Relaxed structures: GaAs0.3125Sb0.6875/In0.3125Al0.6875As on In0.25Ga0.75As(001)

Each layer is strained to the substrate's lattice, and an alloy is one quasirandom cell.

A superlattice of the two layers (Al15As33Ga24In9Sb15), relaxed in r2SCAN:
96
Lattice="8.1459 0 0 0 8.1459 0 0 0 35.9352" pbc="T T T"
Ga 0.029 4.119 0.757
Ga 4.046 4.085 0.817
Ga 0.091 8.099 0.841
Ga 3.972 8.125 0.923
Sb 6.135 4.097 2.349
Sb 2.012 4.104 2.397
As 2.001 8.096 2.392
Sb 6.134 8.125 2.403
Ga 1.947 1.938 3.823
Ga 6.222 2.065 3.937
Ga 2.026 6.187 3.948
Ga 6.113 6.084 4.024
As 0.047 2.042 5.373
Sb 4.048 2.039 5.362
As 0.023 6.105 5.392
As 4.044 6.098 5.389
Ga 0.006 0.003 6.75
Ga 0.086 4.075 6.825
Ga 4.075 8.053 6.828
Ga 3.974 4.153 6.899
As 2.012 4.091 8.365
Sb 6.121 4.085 8.401
Sb 2.021 8.137 8.375
Sb 6.131 8.133 8.373
Ga 2.028 2.139 9.855
Ga 2.016 6.015 9.874
Ga 6.108 2.011 9.978
Ga 6.124 6.134 9.997
Sb 0.035 2.018 11.537
Sb 4.029 2.03 11.519
Sb 0.039 6.122 11.538
Sb 4.031 6.111 11.524
Ga 4.086 4.066 13.103
Ga 8.133 4.082 13.086
Ga 3.948 0.001 13.164
Ga 0.113 8.127 13.19
Sb 2.026 4.07 14.653
Sb 6.12 4.085 14.696
As 2.041 8.124 14.706
Sb 6.093 8.126 14.673
Ga 1.98 1.954 16.157
Ga 2.054 6.163 16.205
Ga 6.185 2.028 16.256
Ga 6.077 6.109 16.327
As 0.038 2.013 17.633
As 0.035 6.134 17.599
Sb 4.05 2.106 17.738
As 4.021 6.037 17.71
In 0.057 4.094 19.216
Al 4.022 4.19 19.326
In 0.04 8.128 19.262
In 4.04 8.051 19.358
As 6.044 4.195 20.708
As 6.143 8.047 20.848
As 2.107 4.097 20.871
As 2.01 8.143 20.977
Al 2.048 2.063 22.3
In 6.098 2.079 22.256
Al 2.028 6.099 22.319
Al 6.122 6.087 22.258
As 4.101 6.107 23.67
As 8.121 6.094 23.696
As 3.987 2.045 23.789
As 0.085 2.053 23.777
Al 4.083 4.108 25.111
Al 8.138 4.097 25.129
Al 4.084 8.116 25.108
Al 8.137 8.123 25.124
As 6.104 4.072 26.53
As 2.043 4.182 26.457
As 2.052 8.042 26.479
As 6.094 0.004 26.552
Al 6.092 6.095 27.948
In 2.06 2.054 27.958
Al 6.09 2.053 27.959
Al 2.056 6.094 27.951
As 0.009 6.1 29.281
As 8.046 2.041 29.402
As 4.065 6.006 29.37
As 4.178 2.141 29.487
Al 4.082 4.109 30.946
In 0.009 8.104 30.937
In 4.07 8.113 30.92
In 8.14 4.111 30.965
As 2.144 4.073 32.477
As 6.002 4.187 32.464
As 6.105 8.029 32.507
As 2.047 0.005 32.558
In 6.091 2.032 33.95
Al 2.057 2.052 33.912
Al 2.07 6.098 33.896
Al 6.08 6.111 33.968
As 0.028 6.117 35.275
As 0.116 2.029 35.402
As 3.956 2.01 35.447
As 4.047 6.13 35.372
